Relaxed structures: V4P2O

In V4P2O, every V atom was replaced by Fe or Nb. Each began in the structure of V4P2O, and the atoms and the lattice relaxed within its symmetry.

V4P2O (P-6m2), unstable to distortion according to a learned potential, relaxed in PBEsol (GPAW):
{"group": "P-6m2", "cell": {"a": 3.513, "c": 8.392}, "sites": [["O", "1f", "2/3", "1/3", 0.5], ["P", "2h", "1/3", "2/3", 0.1602], ["V", "1a", 0, 0, 0], ["V", "1d", "1/3", "2/3", 0.5], ["V", "2i", "2/3", "1/3", 0.2736]]}

Nb4P2O (P-6m2), held on the lattice of V4P2O, relaxed in PBEsol (GPAW):
{"group": "P-6m2", "cell": {"a": 3.512, "c": 8.393}, "sites": [["Nb", "1a", 0, 0, 0], ["Nb", "1d", "1/3", "2/3", 0.5], ["Nb", "2i", "2/3", "1/3", 0.2684], ["O", "1f", "2/3", "1/3", 0.5], ["P", "2h", "1/3", "2/3", 0.1502]]}
